Relaxed structures from a DFT study of O on As's site in GaAs (F-43m)

They can include metastable forms, forms that only their symmetry keeps from distorting, and reference structures, such as a clean host or a free molecule. Many lattices were held, and may come from another functional. Learned potentials proposed many of the starting structures, and made any amorphous part.

A supercell with the defect (107 As, 108 Ga and 1 O atoms, net moment 1 μB), relaxed in HSE06:
216
Lattice="0 0 -17.0037 17.0042 0 0 0 -17.0043 0" pbc="T T T"
Ga 5.692 -16.98 -16.979
Ga 8.514 -14.163 -17.002
Ga 2.859 -14.147 -16.979
Ga 5.675 -11.324 -17.002
As 1.415 -4.144 -15.682
As 15.694 -1.418 -15.683
As 1.455 -15.594 -15.594
As 7.108 -15.57 -15.57
As 12.773 -15.598 -15.598
As 15.601 -12.764 -15.596
As 4.268 -12.73 -15.57
As 9.933 -12.75 -15.586
As 1.418 -9.914 -15.588
As 7.087 -9.904 -15.586
As 12.763 -9.917 -15.591
As 4.239 -7.064 -15.598
As 9.921 -7.075 -15.591
As 15.597 -7.07 -15.594
As 7.075 -4.237 -15.595
As 12.767 -4.241 -15.594
As 4.248 -1.379 -15.59
As 9.924 -1.415 -15.587
Ga 8.515 -17.002 -14.163
Ga 0.007 -14.186 -14.184
Ga 5.68 -14.159 -14.158
Ga 11.353 -14.174 -14.174
Ga 2.836 -11.324 -14.164
Ga 8.509 -11.329 -14.171
Ga 14.178 -11.342 -14.179
Ga 0.003 -8.491 -14.176
Ga 5.664 -8.485 -14.174
Ga 11.338 -8.501 -14.176
Ga 8.497 -5.661 -14.178
Ga 14.174 -5.664 -14.174
Ga 2.827 -5.601 -14.232
Ga 0.003 -2.831 -14.179
Ga 5.655 -2.827 -14.183
Ga 11.347 -2.831 -14.175
Ga 14.237 -0.008 -14.233
Ga 2.86 -16.98 -14.145
As 9.934 -15.586 -12.75
As 15.6 -15.596 -12.764
As 1.424 -12.763 -12.764
As 12.761 -12.754 -12.754
As 4.252 -9.904 -12.751
As 9.922 -9.915 -12.753
As 15.595 -9.92 -12.762
As 7.084 -7.076 -12.754
As 12.754 -7.083 -12.759
As 1.424 -7.047 -12.789
As 4.243 -4.237 -12.763
As 9.918 -4.243 -12.761
As 15.592 -4.246 -12.759
As 1.424 -1.41 -12.759
As 7.075 -1.409 -12.762
As 12.791 -1.409 -12.789
As 4.268 -15.57 -12.73
As 7.095 -12.743 -12.743
Ga 5.675 -17.002 -11.323
Ga 2.836 -14.163 -11.324
Ga 8.509 -14.171 -11.329
Ga 14.178 -14.179 -11.342
Ga 0.005 -11.344 -11.344
Ga 5.667 -11.329 -11.329
Ga 11.34 -11.338 -11.337
Ga 2.83 -8.48 -11.348
Ga 8.501 -8.499 -11.337
Ga 14.172 -8.506 -11.344
Ga 0.004 -5.664 -11.343
Ga 5.66 -5.661 -11.341
Ga 11.332 -5.667 -11.344
Ga 2.832 -2.826 -11.335
Ga 8.494 -2.83 -11.344
Ga 14.175 -2.83 -11.343
Ga 0.008 -0.003 -11.335
Ga 11.359 -0.005 -11.348
As 1.418 -15.587 -9.915
As 7.088 -15.586 -9.904
As 12.762 -15.591 -9.917
As 9.923 -12.753 -9.915
As 15.594 -12.761 -9.921
As 4.252 -12.75 -9.905
As 1.424 -9.926 -9.928
As 7.085 -9.915 -9.916
As 12.755 -9.921 -9.921
As 4.247 -7.076 -9.917
As 9.917 -7.083 -9.921
As 15.59 -7.089 -9.93
As 1.417 -4.248 -9.92
As 7.077 -4.243 -9.92
As 12.75 -4.248 -9.93
As 4.251 -1.415 -9.915
As 9.911 -1.411 -9.927
As 15.59 -1.417 -9.919
Ga 0.003 -14.175 -8.491
Ga 5.664 -14.175 -8.485
Ga 11.338 -14.177 -8.5
Ga 2.83 -11.348 -8.48
Ga 8.501 -11.338 -8.499
Ga 14.171 -11.345 -8.506
Ga 0 -8.513 -8.512
Ga 5.662 -8.501 -8.5
Ga 11.333 -8.505 -8.505
Ga 2.831 -5.661 -8.495
Ga 8.494 -5.667 -8.506
Ga 14.165 -5.674 -8.515
Ga -0.001 -2.835 -8.5
Ga 5.663 -2.831 -8.491
Ga 11.326 -2.834 -8.512
Ga 2.828 -0.006 -8.494
Ga 8.491 -0.005 -8.48
Ga 14.177 -0.003 -8.495
As 4.24 -15.599 -7.065
As 9.921 -15.591 -7.076
As 15.597 -15.594 -7.07
As 7.084 -12.754 -7.077
As 12.754 -12.758 -7.084
As 4.247 -9.917 -7.075
As 9.917 -9.921 -7.083
As 15.589 -9.931 -7.089
As 1.413 -7.094 -7.095
As 7.079 -7.084 -7.084
As 12.75 -7.088 -7.088
As 15.579 -4.26 -7.098
As 4.244 -4.241 -7.071
As 9.908 -4.248 -7.088
As 1.413 -1.42 -7.076
As 12.743 -1.42 -7.095
As 1.425 -12.788 -7.047
As 7.049 -1.41 -7.047
Ga 8.496 -14.179 -5.66
Ga 14.174 -14.175 -5.664
Ga 0.004 -11.344 -5.663
Ga 5.659 -11.343 -5.66
Ga 11.332 -11.345 -5.667
Ga 2.831 -8.495 -5.661
Ga 8.494 -8.506 -5.667
Ga 14.164 -8.516 -5.674
Ga 5.664 -5.664 -5.664
Ga 11.323 -5.674 -5.673
Ga 16.988 -5.683 -5.682
Ga 14.155 -2.851 -5.683
Ga 8.495 -2.83 -5.663
Ga 11.344 -0.003 -5.661
Ga 2.827 -14.233 -5.601
Ga 2.818 -2.838 -5.646
Ga 5.606 -0.008 -5.601
Ga 17.001 -0.016 -5.644
As 15.578 -7.098 -4.26
As 1.39 -4.261 -4.264
As 12.74 -4.26 -4.26
As 15.574 -1.444 -4.264
As 7.074 -15.596 -4.238
As 12.768 -15.594 -4.241
As 4.242 -12.764 -4.237
As 9.917 -12.761 -4.244
As 15.593 -12.76 -4.246
As 1.417 -9.919 -4.249
As 7.076 -9.92 -4.244
As 12.749 -9.931 -4.249
As 4.243 -7.07 -4.241
As 9.908 -7.089 -4.248
As 7.08 -4.246 -4.246
As 9.919 -1.417 -4.248
As 1.419 -15.684 -4.144
As 4.155 -1.419 -4.145
Ga 14.157 -5.683 -2.85
Ga 0.003 -14.182 -2.831
Ga 5.653 -14.187 -2.827
Ga 11.347 -14.175 -2.831
Ga 2.831 -11.336 -2.826
Ga 8.494 -11.345 -2.829
Ga 14.175 -11.344 -2.83
Ga -0.001 -8.5 -2.835
Ga 5.662 -8.491 -2.831
Ga 11.326 -8.513 -2.834
Ga 8.495 -5.664 -2.83
Ga 2.817 -5.644 -2.838
Ga 0.015 -2.818 -2.819
Ga 5.66 -2.831 -2.831
Ga 11.338 -2.835 -2.835
Ga 8.503 -0.003 -2.826
Ga 14.195 -0.016 -2.837
Ga 2.719 -0.119 -2.555
As 15.694 -15.683 -1.415
As 4.243 -15.595 -1.38
As 9.923 -15.587 -1.416
As 1.423 -12.76 -1.411
As 7.074 -12.763 -1.411
As 12.791 -12.788 -1.409
As 4.25 -9.915 -1.416
As 9.91 -9.926 -1.411
As 15.59 -9.919 -1.417
As 1.413 -7.074 -1.421
As 12.743 -7.094 -1.421
As 7.048 -7.046 -1.41
As 15.575 -4.261 -1.445
As 9.918 -4.248 -1.417
As 4.155 -4.144 -1.418
As 7.079 -1.41 -1.41
As 12.763 -1.42 -1.421
O 1.766 -1.076 -1.068
Ga 2.723 -2.558 -0.11
Ga 0.28 -0.118 -0.114
Ga 14.237 -14.233 -0.007
Ga 0.009 -11.336 -0.003
Ga 11.358 -11.347 -0.004
Ga 2.828 -8.494 -0.006
Ga 8.49 -8.479 -0.004
Ga 14.177 -8.495 -0.004
Ga 11.343 -5.661 -0.003
Ga 5.606 -5.601 -0.007
Ga 17 -5.644 -0.017
Ga 8.503 -2.826 -0.002
Ga 14.193 -2.838 -0.016
Ga 11.345 -0.006 -0.006
